Relaxed point defects in In2MgO4 (P4122)

Each is one defect in a periodic cell, named by the atoms that it adds and removes. Nearby atoms may have rearranged, and its site needn't be the most stable one. Unless it was free, the lattice is the bulk crystal's, which may come from another functional.

One O vacancy (In32Mg16O63, charge +2), loosely relaxed in r2SCAN:
111
Lattice="-12.5564 0 0 0 -12.5564 0 -6.2782 -6.2782 8.8812" pbc="T T T"
O -1.593 -12.395 0.013
O -7.886 -6.109 0.017
O -1.624 -6.125 0.041
Mg -9.462 -4.613 0.044
In -0.021 -4.619 0.016
O -7.933 -12.358 0.091
O -1.6 -9.513 0.122
O -7.891 -3.228 0.109
O -1.637 -3.216 0.14
O -7.93 -9.548 0.184
In -10.97 -7.885 1.133
In -4.631 -7.844 1.102
In -4.643 -1.612 1.079
In -10.986 -1.536 1.126
O -12.754 -10.964 2.13
O -3.086 -10.943 2.075
O -9.32 -4.652 2.085
O -3.052 -4.668 2.084
In -7.779 -12.671 2.199
In -1.677 -12.567 2.167
O -6.511 -10.944 2.173
Mg -1.652 -9.423 2.183
Mg -7.736 -9.266 2.196
In -7.915 -6.254 2.214
In -1.645 -6.282 2.207
O -12.729 -4.668 2.195
O -6.431 -4.669 2.151
Mg -7.909 -3.162 2.217
Mg -1.654 -3.139 2.221
O -12.721 -14.153 2.272
O -9.295 -14.117 2.332
O -12.711 -7.893 2.276
O -9.274 -7.937 2.32
O -6.363 -7.827 2.256
O -6.371 -1.667 2.254
O -3.046 -14.165 2.372
O -3.02 -7.92 2.374
In -4.712 -10.981 3.335
In -10.971 -4.688 3.312
In -4.701 -4.701 3.319
In -11.878 -10.975 3.968
O -7.868 -9.345 4.239
O -14.18 -15.576 4.3
O -7.868 -12.696 4.337
O -14.004 -9.454 4.302
O -7.887 -3.046 4.291
In -12.543 -14.248 4.449
Mg -9.406 -14.198 4.428
In -6.26 -14.231 4.449
Mg -3.145 -14.204 4.438
O -14 -12.575 4.373
Mg -15.68 -7.938 4.435
Mg -9.398 -7.94 4.412
In -6.255 -7.915 4.446
In -12.532 -7.848 4.449
O -14.168 -6.457 4.389
O -7.868 -6.441 4.381
O -10.958 -12.732 4.514
O -4.659 -12.707 4.504
O -10.91 -6.418 4.475
O -4.655 -6.444 4.472
O -10.918 -15.611 4.565
O -4.653 -15.612 4.561
O -10.939 -9.289 4.581
O -4.637 -9.343 4.581
In -7.894 -10.963 5.529
In -14.1 -4.692 5.485
In -7.851 -4.696 5.54
In -14.328 -10.971 5.694
O -9.483 -14.185 6.513
O -15.776 -14.137 6.516
O -15.771 -7.913 6.516
O -9.483 -7.894 6.506
Mg -17.181 -15.696 6.623
Mg -10.887 -15.707 6.649
O -12.407 -14.194 6.64
O -6.126 -14.193 6.616
O -12.398 -10.961 6.558
O -12.396 -7.857 6.632
O -6.109 -7.879 6.615
In -17.178 -6.283 6.632
O -15.769 -17.215 6.686
O -12.4 -17.236 6.7
O -6.101 -17.233 6.695
In -17.257 -12.575 6.701
In -10.884 -12.605 6.698
O -6.17 -10.948 6.715
Mg -17.24 -9.402 6.691
Mg -10.875 -9.387 6.669
In -10.875 -6.273 6.656
O -9.491 -17.217 6.791
O -9.524 -10.949 6.781
O -15.907 -10.932 6.885
In -14.152 -14.153 7.786
In -7.858 -14.141 7.776
In -7.851 -7.866 7.761
In -14.141 -7.845 7.77
Mg -15.658 -17.178 8.644
O -17.157 -15.805 8.749
O -10.941 -15.776 8.748
O -10.95 -9.521 8.717
O -10.956 -18.682 8.842
O -17.147 -18.632 8.841
O -10.954 -12.388 8.831
O -17.253 -9.474 8.783
In -18.809 -17.181 8.866
In -12.534 -17.182 8.859
Mg -9.406 -17.18 8.867
O -17.258 -12.41 8.872
In -12.557 -10.908 8.856
Mg -9.416 -10.908 8.875

One Mg vacancy (In32Mg15O64, charge -2), loosely relaxed in r2SCAN:
111
Lattice="-12.5564 0 0 0 -12.5564 0 -6.2782 -6.2782 8.8812" pbc="T T T"
O -1.622 -12.376 0.044
In -12.472 -10.897 0.026
O -7.889 -6.109 0.045
O -1.61 -6.131 0.034
In -6.274 -4.641 0.01
O -7.69 -12.542 0.052
O -1.623 -9.525 0.145
O -7.897 -3.262 0.135
O -1.611 -3.226 0.126
O -7.697 -9.329 0.22
In -10.953 -7.861 1.12
In -4.728 -7.898 1.1
In -10.992 -1.62 1.117
In -4.737 -1.551 1.099
In -8.005 -12.526 2.141
O -3.056 -10.937 2.092
O -9.329 -4.667 2.088
O -3.055 -4.667 2.087
In -1.654 -12.554 2.201
O -6.441 -10.951 2.174
O -12.73 -10.944 2.207
Mg -7.959 -9.424 2.207
Mg -1.654 -9.422 2.216
In -7.915 -6.28 2.227
In -1.656 -6.29 2.209
O -12.712 -4.677 2.172
O -6.423 -4.671 2.188
Mg -7.93 -3.136 2.219
Mg -1.663 -3.137 2.211
O -3.069 -14.166 2.33
O -9.296 -10.911 2.299
O -12.715 -7.88 2.275
O -3.065 -7.9 2.345
O -6.412 -7.849 2.319
O -12.738 -1.626 2.272
O -6.462 -1.61 2.259
O -9.351 -14.199 2.357
O -9.335 -7.864 2.387
In -4.718 -10.965 3.31
In -10.969 -4.704 3.334
In -10.99 -10.98 3.355
In -4.687 -4.703 3.372
O -14.172 -9.331 4.307
O -7.875 -9.292 4.332
O -7.905 -3.056 4.3
O -14.175 -3.042 4.277
In -12.565 -14.212 4.439
Mg -9.416 -14.206 4.436
In -6.295 -14.183 4.407
Mg -3.151 -14.2 4.42
O -14.168 -12.711 4.381
O -7.904 -12.721 4.37
In -12.546 -7.932 4.439
Mg -3.141 -7.928 4.441
O -14.146 -6.454 4.373
O -7.887 -6.419 4.409
O -4.682 -15.571 4.543
O -10.967 -12.732 4.504
O -4.669 -12.697 4.471
Mg -9.405 -7.922 4.457
In -6.262 -7.906 4.47
O -10.943 -6.433 4.496
O -4.653 -6.445 4.507
O -10.941 -15.611 4.569
O -10.938 -9.322 4.598
O -4.652 -9.337 4.575
In -14.146 -10.981 5.543
In -7.869 -10.98 5.504
In -14.121 -4.7 5.517
In -7.838 -4.683 5.567
O -9.492 -14.178 6.532
O -15.778 -14.139 6.491
O -15.763 -7.921 6.521
O -9.488 -7.888 6.548
O -15.818 -17.189 6.57
O -12.399 -14.159 6.603
O -6.147 -14.126 6.558
O -12.376 -7.906 6.605
O -6.095 -7.888 6.619
O -12.386 -17.222 6.672
O -6.115 -17.229 6.704
Mg -17.153 -15.7 6.669
Mg -10.903 -15.7 6.661
In -17.2 -12.559 6.652
In -10.901 -12.57 6.668
O -12.403 -10.956 6.706
O -6.135 -10.948 6.691
Mg -17.184 -9.414 6.658
Mg -10.895 -9.416 6.665
In -10.905 -6.277 6.674
In -17.109 -6.248 6.737
O -9.502 -17.217 6.784
O -15.785 -10.946 6.788
O -9.502 -10.946 6.789
In -7.828 -14.177 7.777
In -14.162 -14.142 7.759
In -14.121 -7.902 7.76
In -7.82 -7.83 7.779
O -10.934 -15.801 8.732
O -17.419 -15.601 8.655
O -17.217 -9.537 8.743
O -10.932 -18.655 8.83
O -17.225 -12.386 8.833
O -10.947 -12.409 8.841
O -10.947 -9.503 8.751
O -17.416 -6.26 8.825
In -12.638 -17.176 8.853
Mg -9.417 -17.183 8.878
Mg -15.696 -10.923 8.879
Mg -9.417 -10.904 8.879
In -6.282 -10.919 8.869

One Mg vacancy (In32Mg15O64, charge -1, atomic moments summing to 0.9 μB), loosely relaxed in r2SCAN:
111
Lattice="-12.5564 0 0 0 -12.5564 0 -6.2782 -6.2782 8.8812" pbc="T T T"
O -7.714 -12.523 0.041
O -1.621 -12.382 0.043
In -12.491 -10.912 0.022
O -7.888 -6.111 0.045
O -1.61 -6.129 0.037
In -6.272 -4.638 0.007
O -1.614 -9.52 0.141
O -7.895 -3.26 0.135
O -1.613 -3.228 0.129
O -7.719 -9.336 0.206
In -4.709 -7.884 1.103
In -10.956 -7.836 1.133
In -10.994 -1.625 1.12
In -4.727 -1.561 1.099
In -7.988 -12.544 2.136
O -3.058 -10.933 2.089
O -9.33 -4.668 2.086
O -3.055 -4.668 2.086
In -1.662 -12.556 2.204
O -12.731 -10.943 2.197
O -6.449 -10.948 2.168
Mg -7.945 -9.418 2.216
Mg -1.655 -9.42 2.218
In -7.916 -6.275 2.226
In -1.654 -6.284 2.211
O -12.712 -4.677 2.174
O -6.425 -4.674 2.184
Mg -7.93 -3.139 2.219
Mg -1.663 -3.138 2.212
O -3.069 -14.17 2.336
O -9.296 -10.902 2.294
O -12.714 -7.881 2.275
O -6.416 -7.863 2.3
O -12.74 -1.623 2.273
O -6.455 -1.615 2.258
O -9.347 -14.194 2.356
O -9.327 -7.872 2.379
O -3.059 -7.896 2.352
In -4.719 -10.967 3.31
In -10.968 -4.699 3.333
In -11.014 -10.98 3.361
In -4.69 -4.7 3.358
O -14.17 -9.328 4.306
O -7.877 -9.304 4.321
O -7.901 -3.057 4.303
O -14.178 -3.043 4.284
In -12.566 -14.21 4.436
Mg -9.416 -14.207 4.434
In -6.294 -14.187 4.41
Mg -3.152 -14.201 4.421
O -14.169 -12.711 4.384
O -7.903 -12.716 4.362
Mg -15.696 -7.929 4.445
In -12.548 -7.93 4.442
O -14.15 -6.449 4.381
O -7.88 -6.426 4.405
O -10.964 -12.729 4.498
O -4.674 -12.701 4.472
Mg -9.407 -7.922 4.454
In -6.263 -7.909 4.466
O -10.943 -6.433 4.492
O -4.654 -6.435 4.517
O -10.944 -15.608 4.571
O -4.679 -15.583 4.552
O -10.936 -9.323 4.59
O -4.657 -9.333 4.572
In -14.146 -10.977 5.542
In -7.867 -10.984 5.516
In -14.101 -4.698 5.514
In -7.837 -4.688 5.565
O -9.498 -14.175 6.529
O -15.787 -14.149 6.497
O -15.767 -7.914 6.523
O -9.488 -7.892 6.539
O -15.814 -17.185 6.592
O -12.399 -14.161 6.605
O -6.141 -14.139 6.574
O -12.375 -7.902 6.605
O -6.102 -7.889 6.62
O -12.385 -17.222 6.683
O -6.108 -17.23 6.709
Mg -17.17 -15.695 6.658
Mg -10.902 -15.699 6.659
In -17.201 -12.554 6.65
In -10.902 -12.564 6.665
O -12.403 -10.957 6.703
O -6.134 -10.948 6.693
Mg -17.183 -9.418 6.658
Mg -10.894 -9.417 6.664
In -17.126 -6.266 6.744
In -10.897 -6.28 6.672
O -9.499 -17.215 6.786
O -15.785 -10.948 6.788
O -9.502 -10.946 6.788
In -14.158 -14.109 7.737
In -7.842 -14.164 7.774
In -14.119 -7.902 7.761
In -7.833 -7.84 7.779
O -10.947 -15.798 8.738
O -17.388 -15.616 8.667
O -17.219 -9.534 8.741
O -10.944 -9.505 8.748
O -17.393 -18.8 8.84
O -10.929 -18.662 8.831
O -17.225 -12.388 8.83
O -10.947 -12.408 8.838
In -12.618 -17.199 8.858
Mg -9.417 -17.184 8.879
Mg -15.697 -10.918 8.878
Mg -9.418 -10.905 8.878
In -6.284 -10.916 8.871

One In vacancy (In31Mg16O64, charge -3), loosely relaxed in r2SCAN:
111
Lattice="-12.5564 0 0 0 -12.5564 0 -6.2782 -6.2782 8.8812" pbc="T T T"
O -1.794 -12.491 0.016
Mg -9.519 -10.891 0.024
O -7.886 -6.133 0.041
O -1.612 -6.113 0.037
Mg -3.141 -4.642 0.004
In -0.001 -4.647 -0.001
O -7.85 -12.403 0.05
O -1.622 -3.262 0.132
O -7.895 -3.231 0.128
O -7.863 -9.517 0.157
O -1.806 -9.37 0.208
In -11.002 -7.913 1.095
In -4.646 -7.899 1.103
In -10.952 -1.586 1.092
In -4.647 -1.563 1.112
In -1.541 -12.499 2.09
O -9.301 -10.935 2.119
O -3.066 -10.939 2.084
O -9.332 -4.668 2.086
O -3.076 -4.663 2.102
In -7.926 -12.562 2.205
O -6.433 -10.952 2.188
Mg -7.925 -9.419 2.223
Mg -1.605 -9.435 2.174
In -7.932 -6.294 2.22
In -1.664 -6.282 2.218
O -12.72 -4.675 2.179
O -6.435 -4.684 2.178
Mg -7.924 -3.147 2.222
Mg -1.651 -3.132 2.213
O -6.417 -1.615 2.249
O -3.006 -14.148 2.339
O -6.415 -7.887 2.263
O -12.711 -7.841 2.292
O -12.688 -1.642 2.252
O -9.309 -14.193 2.365
O -12.793 -10.904 2.431
O -9.334 -7.891 2.369
O -3.071 -7.87 2.414
In -10.991 -10.977 3.293
In -4.677 -10.966 3.319
In -10.982 -4.706 3.331
In -4.712 -4.713 3.395
O -7.888 -9.329 4.311
O -14.16 -3.055 4.29
O -7.901 -3.052 4.291
In -12.562 -14.192 4.422
Mg -9.412 -14.213 4.438
In -6.272 -14.218 4.433
Mg -3.122 -14.177 4.398
O -14.166 -12.729 4.359
O -7.879 -12.716 4.385
O -14.212 -9.28 4.35
In -12.563 -7.939 4.443
Mg -9.425 -7.936 4.439
O -14.156 -6.422 4.399
O -7.905 -6.446 4.389
O -4.622 -15.557 4.522
O -10.931 -12.724 4.488
O -4.679 -12.7 4.477
Mg -15.713 -7.902 4.476
In -6.274 -7.915 4.453
O -4.668 -6.456 4.516
O -10.957 -6.438 4.492
O -10.949 -15.608 4.563
O -10.936 -9.333 4.583
O -4.676 -9.336 4.584
In -14.125 -10.989 5.484
In -7.854 -10.982 5.544
In -14.157 -4.688 5.552
In -7.847 -4.698 5.581
O -6.042 -4.628 6.436
O -9.504 -14.168 6.509
O -15.764 -14.147 6.461
O -15.829 -7.87 6.537
O -9.529 -7.915 6.511
O -12.424 -14.165 6.614
O -6.125 -14.12 6.584
O -12.419 -7.894 6.627
O -6.149 -7.923 6.624
O -12.405 -17.229 6.687
Mg -17.229 -15.715 6.7
Mg -10.912 -15.697 6.652
In -17.172 -12.562 6.658
In -10.906 -12.573 6.657
O -12.403 -10.962 6.7
O -6.118 -10.954 6.7
Mg -17.186 -9.411 6.663
Mg -10.913 -9.427 6.654
In -10.911 -6.285 6.67
O -15.769 -17.22 6.788
O -9.536 -17.214 6.754
O -15.762 -10.942 6.774
O -9.505 -10.948 6.79
In -17.295 -6.222 6.781
In -14.192 -14.178 7.775
In -7.835 -14.194 7.782
In -7.886 -7.867 7.784
In -14.187 -7.843 7.763
O -10.973 -15.792 8.72
O -17.024 -15.642 8.666
O -17.215 -9.538 8.745
O -10.942 -9.509 8.749
O -10.988 -18.681 8.824
Mg -9.318 -17.169 8.849
O -17.224 -12.39 8.838
O -10.95 -12.411 8.835
O -17.047 -18.767 8.856
In -12.556 -17.195 8.878
Mg -15.696 -10.92 8.872
In -12.557 -10.915 8.88

One In vacancy (In31Mg16O64, charge -2, atomic moments summing to 0.9 μB), loosely relaxed in r2SCAN:
111
Lattice="-12.5564 0 0 0 -12.5564 0 -6.2782 -6.2782 8.8812" pbc="T T T"
O -1.772 -12.484 0.019
O -7.854 -12.397 0.047
Mg -9.501 -10.925 0.023
O -7.885 -6.127 0.042
O -1.611 -6.125 0.04
Mg -3.143 -4.637 0.004
O -7.892 -9.508 0.141
O -1.621 -3.261 0.132
O -7.897 -3.228 0.128
O -1.763 -9.392 0.192
In -11 -7.874 1.126
In -4.675 -7.874 1.113
In -10.955 -1.588 1.096
In -4.651 -1.564 1.113
In -1.54 -12.507 2.106
O -9.309 -10.934 2.109
O -3.056 -10.936 2.075
O -9.335 -4.667 2.083
O -3.073 -4.665 2.099
In -7.925 -12.559 2.208
O -6.432 -10.945 2.179
Mg -7.929 -9.421 2.223
Mg -1.602 -9.45 2.209
In -7.933 -6.285 2.222
In -1.664 -6.277 2.226
O -12.719 -4.681 2.175
O -6.436 -4.681 2.176
Mg -7.925 -3.143 2.22
Mg -1.652 -3.133 2.216
O -6.42 -1.61 2.248
O -3.007 -14.144 2.34
O -12.72 -7.857 2.283
O -6.43 -7.888 2.261
O -12.689 -1.644 2.255
O -9.311 -14.187 2.363
O -12.779 -10.907 2.399
O -9.335 -7.894 2.362
O -3.056 -7.891 2.38
In -10.99 -10.981 3.303
In -4.674 -10.971 3.315
In -10.982 -4.699 3.332
In -4.713 -4.71 3.384
O -14.209 -9.285 4.348
O -7.892 -9.329 4.306
O -14.162 -3.057 4.298
O -7.899 -3.051 4.293
In -12.559 -14.196 4.422
Mg -9.411 -14.213 4.436
In -6.271 -14.218 4.427
Mg -3.123 -14.183 4.405
O -14.165 -12.73 4.371
O -7.876 -12.716 4.389
In -12.564 -7.939 4.449
Mg -9.425 -7.936 4.441
O -14.16 -6.426 4.399
O -7.907 -6.448 4.386
O -4.626 -15.563 4.525
O -10.93 -12.726 4.491
O -4.676 -12.704 4.477
Mg -15.713 -7.906 4.469
In -6.277 -7.919 4.452
O -4.669 -6.456 4.503
O -10.96 -6.438 4.487
O -10.944 -15.608 4.569
O -10.938 -9.332 4.581
O -4.674 -9.337 4.576
In -14.125 -10.986 5.495
In -7.854 -10.977 5.542
In -14.161 -4.691 5.559
In -7.847 -4.702 5.571
O -15.779 -14.165 6.494
O -9.501 -14.172 6.517
O -15.83 -7.865 6.537
O -9.526 -7.911 6.513
O -6.058 -4.629 6.471
O -12.407 -14.166 6.614
O -6.118 -14.134 6.594
O -12.417 -7.889 6.628
O -6.149 -7.924 6.62
O -12.405 -17.223 6.697
Mg -17.236 -15.729 6.666
Mg -10.908 -15.7 6.653
In -17.173 -12.555 6.651
In -10.904 -12.564 6.656
O -12.401 -10.959 6.701
O -6.12 -10.958 6.702
Mg -17.185 -9.411 6.66
Mg -10.911 -9.423 6.656
In -10.91 -6.283 6.667
O -15.78 -17.217 6.799
O -9.528 -17.213 6.765
O -15.764 -10.943 6.777
O -9.5 -10.947 6.792
In -17.299 -6.228 6.765
In -14.162 -14.154 7.764
In -7.836 -14.154 7.751
In -7.882 -7.869 7.78
In -14.184 -7.845 7.762
O -10.941 -15.783 8.736
O -17.068 -15.666 8.684
O -17.217 -9.535 8.745
O -10.939 -9.504 8.749
O -10.983 -18.674 8.826
O -17.225 -12.402 8.835
O -10.951 -12.406 8.834
O -17.07 -18.758 8.854
In -12.556 -17.186 8.879
Mg -9.333 -17.205 8.851
Mg -15.695 -10.914 8.872
In -12.556 -10.904 8.879
In -6.278 -10.919 8.879

One interstitial O atom (In32Mg16O65, charge -2), loosely relaxed in r2SCAN:
113
Lattice="-12.5564 0 0 0 -12.5564 0 -6.2782 -6.2782 8.8812" pbc="T T T"
O -7.873 -12.431 0.043
In -12.55 -10.859 0.005
Mg -9.415 -10.92 0.009
In -6.281 -10.86 0.019
Mg -3.139 -10.805 0.012
Mg -9.414 -4.571 0.001
In -6.181 -4.647 0.046
Mg -3.15 -4.485 0.011
O -1.614 -12.34 0.057
O -1.592 -9.447 0.135
O -1.847 -5.966 0.071
O -7.861 -3.302 0.124
O -7.919 -9.545 0.17
O -1.613 -3.131 0.157
O -6.899 -6.622 0.304
In -10.883 -7.806 1.036
In -4.896 -7.704 1.041
In -10.994 -1.619 1.117
In -4.677 -1.506 1.126
O -9.338 -10.981 2.104
O -3.06 -10.909 2.101
O -9.315 -4.699 2.072
O -3.048 -4.572 2.134
In -7.937 -12.586 2.212
In -1.635 -12.502 2.233
O -6.433 -11.01 2.198
O -12.707 -10.914 2.189
Mg -1.681 -9.352 2.205
In -7.938 -6.384 2.154
In -1.699 -6.265 2.18
O -6.447 -4.677 2.221
O -12.701 -4.647 2.163
Mg -7.914 -3.187 2.24
Mg -1.629 -3.105 2.241
O -6.434 -1.628 2.239
O -12.704 -14.128 2.293
Mg -7.935 -9.464 2.279
O -12.713 -7.852 2.279
O -3.149 -7.844 2.322
O -9.327 -1.662 2.335
O -3.031 -14.118 2.355
O -9.351 -7.966 2.448
O -6.432 -8.04 2.434
In -10.965 -4.669 3.328
In -4.696 -4.746 3.339
In -4.7 -10.964 3.371
In -10.974 -10.942 3.356
O -14.131 -15.582 4.291
O -14.195 -9.301 4.307
O -7.899 -3.055 4.279
In -6.243 -14.218 4.407
Mg -3.13 -14.202 4.426
O -14.147 -12.676 4.394
O -7.874 -12.732 4.372
O -7.927 -9.354 4.375
In -12.57 -7.885 4.411
Mg -3.172 -7.919 4.418
O -14.196 -6.406 4.389
O -7.896 -6.426 4.404
O -4.63 -15.639 4.519
In -12.541 -14.167 4.488
Mg -9.382 -14.198 4.48
O -10.916 -12.688 4.51
O -4.651 -12.709 4.521
Mg -9.427 -7.92 4.468
In -6.306 -7.948 4.507
O -4.683 -6.457 4.531
O -10.958 -6.394 4.501
O -10.915 -15.585 4.588
O -10.976 -9.301 4.597
O -4.657 -9.334 4.618
In -14.137 -4.657 5.542
In -7.851 -4.667 5.547
In -7.854 -11.019 5.565
In -14.145 -10.946 5.558
O -15.742 -14.286 6.427
O -6.113 -14.33 6.474
O -9.526 -7.837 6.541
Mg -17.171 -15.753 6.614
O -12.399 -14.129 6.627
O -9.407 -14.121 6.578
O -15.784 -7.94 6.565
O -12.408 -7.847 6.602
O -6.116 -17.294 6.708
O -12.405 -17.19 6.713
Mg -10.875 -15.628 6.697
In -10.856 -12.54 6.713
O -6.102 -10.971 6.684
O -12.41 -10.922 6.729
Mg -17.194 -9.475 6.657
Mg -10.927 -9.381 6.652
O -6.121 -7.917 6.671
In -17.175 -6.316 6.692
In -10.921 -6.222 6.664
O -15.77 -17.273 6.796
O -9.498 -17.184 6.803
In -17.131 -12.688 6.811
O -15.788 -10.954 6.805
O -9.51 -10.849 6.764
In -14.118 -7.89 7.778
In -7.885 -7.786 7.775
In -14.237 -14.087 7.857
In -7.657 -13.983 7.864
O -18.293 -12.935 8.617
O -17.187 -15.826 8.73
O -10.955 -9.404 8.74
O -10.941 -18.617 8.84
O -10.966 -15.72 8.767
O -15.752 -12.829 8.812
O -10.75 -12.249 8.825
In -6.391 -10.934 8.845
O -17.258 -9.591 8.777
O -17.236 -18.712 8.858

One interstitial O atom (In32Mg16O65, charge -1, atomic moments summing to 0.9 μB), loosely relaxed in r2SCAN:
113
Lattice="-12.5564 0 0 0 -12.5564 0 -6.2782 -6.2782 8.8812" pbc="T T T"
O -7.876 -12.409 0.049
In -12.548 -10.885 0.007
Mg -9.414 -10.92 0.009
In -6.28 -10.872 0.014
Mg -3.133 -10.846 0.009
Mg -9.396 -4.558 0
In -6.195 -4.579 0.045
Mg -3.149 -4.563 0.014
O -1.609 -12.361 0.056
O -1.594 -9.468 0.139
O -1.773 -6.045 0.058
O -7.872 -3.245 0.131
O -1.634 -3.162 0.149
O -7.912 -9.528 0.16
O -7.244 -6.375 0.177
In -10.904 -7.879 1.112
In -4.755 -7.785 1.099
In -10.983 -1.602 1.123
In -4.677 -1.517 1.127
O -9.335 -10.959 2.104
O -3.051 -10.923 2.097
O -9.32 -4.676 2.07
O -3.042 -4.624 2.115
In -7.932 -12.566 2.22
In -1.635 -12.525 2.234
O -6.432 -10.976 2.192
O -12.703 -10.932 2.188
Mg -1.654 -9.388 2.223
In -7.929 -6.33 2.197
In -1.648 -6.276 2.2
O -6.44 -4.652 2.218
O -12.711 -4.644 2.169
Mg -7.922 -3.157 2.241
Mg -1.646 -3.12 2.239
O -6.435 -1.611 2.244
O -12.709 -14.147 2.284
Mg -7.924 -9.438 2.259
O -6.416 -7.953 2.346
O -12.702 -7.885 2.293
O -9.33 -14.192 2.353
O -3.037 -14.138 2.362
O -3.076 -7.872 2.352
O -9.322 -7.942 2.451
In -10.972 -4.679 3.326
In -4.691 -4.729 3.339
In -10.972 -10.962 3.359
In -4.694 -10.968 3.356
O -14.176 -9.321 4.321
O -14.155 -3.04 4.297
O -7.908 -3.049 4.295
In -6.265 -14.215 4.416
Mg -3.144 -14.207 4.424
O -14.155 -12.691 4.401
O -7.885 -12.722 4.385
O -7.894 -9.342 4.351
In -12.556 -7.909 4.436
Mg -3.142 -7.925 4.438
O -14.169 -6.42 4.397
O -7.876 -6.427 4.408
O -4.656 -15.629 4.538
In -12.554 -14.189 4.474
Mg -9.405 -14.197 4.471
O -10.94 -12.701 4.515
O -4.67 -12.71 4.503
Mg -9.409 -7.924 4.469
In -6.281 -7.939 4.472
O -4.666 -6.453 4.513
O -10.95 -6.407 4.497
O -10.93 -15.598 4.584
O -10.947 -9.314 4.596
O -4.648 -9.329 4.596
In -14.136 -4.675 5.547
In -14.134 -10.964 5.57
In -7.862 -10.999 5.56
In -7.852 -4.675 5.551
O -15.782 -14.249 6.43
O -6.135 -14.269 6.523
O -9.514 -7.855 6.534
Mg -17.184 -15.735 6.629
O -12.415 -14.154 6.627
O -9.461 -14.141 6.567
O -15.782 -7.925 6.551
O -12.394 -7.859 6.618
O -6.117 -17.27 6.71
O -12.402 -17.203 6.715
Mg -10.891 -15.656 6.684
In -17.172 -12.639 6.737
In -10.903 -12.552 6.711
O -12.393 -10.912 6.725
O -6.112 -10.948 6.684
Mg -17.189 -9.453 6.653
Mg -10.903 -9.394 6.657
O -6.119 -7.905 6.651
In -17.178 -6.303 6.68
In -10.912 -6.239 6.665
O -15.773 -17.254 6.796
O -9.496 -17.195 6.803
O -15.79 -10.96 6.813
O -9.511 -10.9 6.789
In -14.233 -14.137 7.795
In -7.751 -14.049 7.819
In -14.124 -7.856 7.769
In -7.875 -7.806 7.772
O -17.197 -15.822 8.737
O -18.074 -12.789 8.695
O -10.921 -9.428 8.749
O -10.942 -18.631 8.841
O -10.95 -15.742 8.764
O -15.799 -12.85 8.84
O -17.24 -9.559 8.77
O -17.228 -18.705 8.851
O -10.846 -12.324 8.86
In -6.371 -10.883 8.852

One interstitial Mg atom (In32Mg17O64, charge +2), loosely relaxed in r2SCAN:
113
Lattice="-12.5564 0 0 0 -12.5564 0 -6.2782 -6.2782 8.8812" pbc="T T T"
O -1.637 -12.363 0.008
Mg -9.393 -10.883 0.024
In 0 -10.949 0
O -11.062 -6.351 0.009
Mg -9.373 -4.634 0.034
In -0.001 -4.641 0
O -7.876 -12.367 0.052
O -1.512 -9.335 0.057
O -7.883 -6.137 0.111
O -1.638 -3.288 0.089
O -7.881 -3.214 0.147
O -7.909 -9.451 0.185
In -4.652 -7.834 1.109
In -10.999 -1.59 1.093
In -4.744 -1.56 1.089
In -10.536 -7.904 1.401
O -3.065 -10.894 2.043
O -3.064 -4.701 2.027
O -12.752 -10.932 2.136
O -9.321 -10.861 2.099
O -12.566 -7.874 2.133
O -12.737 -4.688 2.141
O -9.298 -4.719 2.1
In -7.943 -12.534 2.219
In -1.707 -12.547 2.19
O -6.409 -10.953 2.177
Mg -1.647 -9.424 2.226
In -1.643 -6.272 2.228
O -6.378 -4.606 2.186
Mg -7.931 -3.118 2.217
Mg -1.7 -3.145 2.173
O -12.784 -1.607 2.185
O -9.344 -14.161 2.31
O -3.098 -14.171 2.328
O -6.466 -14.139 2.27
Mg -7.779 -9.435 2.306
O -6.314 -7.875 2.335
O -2.994 -7.893 2.349
In -7.758 -6.22 2.315
O -9.019 -7.89 2.581
In -11.006 -10.953 3.296
In -4.683 -10.965 3.339
In -10.984 -4.723 3.292
In -4.65 -4.673 3.354
O -7.95 -15.586 4.331
Mg -9.536 -14.21 4.319
O -14.117 -9.307 4.276
O -14.262 -3.07 4.259
In -12.653 -14.211 4.369
In -6.332 -14.197 4.446
Mg -3.195 -14.198 4.421
O -14.247 -12.69 4.362
O -11.068 -12.701 4.392
O -7.947 -12.727 4.412
O -7.781 -9.342 4.397
In -12.505 -7.919 4.433
O -14.106 -6.434 4.381
O -11.056 -15.622 4.48
O -4.73 -12.713 4.5
O -10.887 -9.31 4.547
Mg -15.641 -7.919 4.458
In -6.183 -7.934 4.51
O -10.889 -6.449 4.467
O -7.769 -6.423 4.487
O -4.59 -6.412 4.519
O -4.72 -15.587 4.602
O -4.575 -9.349 4.619
Mg -9.301 -7.933 4.56
In -14.188 -10.949 5.523
In -14.154 -4.686 5.539
In -7.853 -10.999 5.586
In -7.831 -4.674 5.582
O -9.818 -14.164 6.298
O -15.843 -14.17 6.531
O -12.523 -14.152 6.545
Mg -11.057 -15.713 6.571
In -11.081 -12.496 6.564
O -15.74 -7.892 6.553
O -12.37 -7.861 6.609
O -9.492 -7.883 6.569
O -12.427 -17.231 6.702
O -6.086 -17.21 6.744
Mg -17.19 -15.703 6.653
O -6.271 -14.152 6.747
In -17.196 -12.55 6.651
O -6.101 -10.966 6.74
O -12.46 -10.882 6.692
Mg -17.137 -9.423 6.706
Mg -10.905 -9.395 6.662
O -6.053 -7.886 6.695
In -17.132 -6.27 6.689
In -10.893 -6.256 6.659
O -15.772 -17.173 6.836
O -9.516 -17.139 6.777
O -9.538 -10.998 6.778
O -15.773 -10.981 6.85
In -8.301 -14.187 7.479
In -14.185 -14.114 7.77
In -7.837 -7.87 7.786
In -14.092 -7.841 7.789
O -10.928 -15.726 8.693
O -10.958 -9.491 8.733
O -10.96 -18.644 8.825
O -17.327 -15.608 8.822
O -10.954 -12.413 8.767
Mg -9.467 -10.91 8.845
O -17.2 -9.564 8.792
O -17.199 -18.641 8.869
In -12.557 -17.152 8.88
Mg -9.442 -17.159 8.854
Mg -6.279 -14.124 8.88
O -7.769 -12.635 8.87
In -12.559 -10.891 8.88
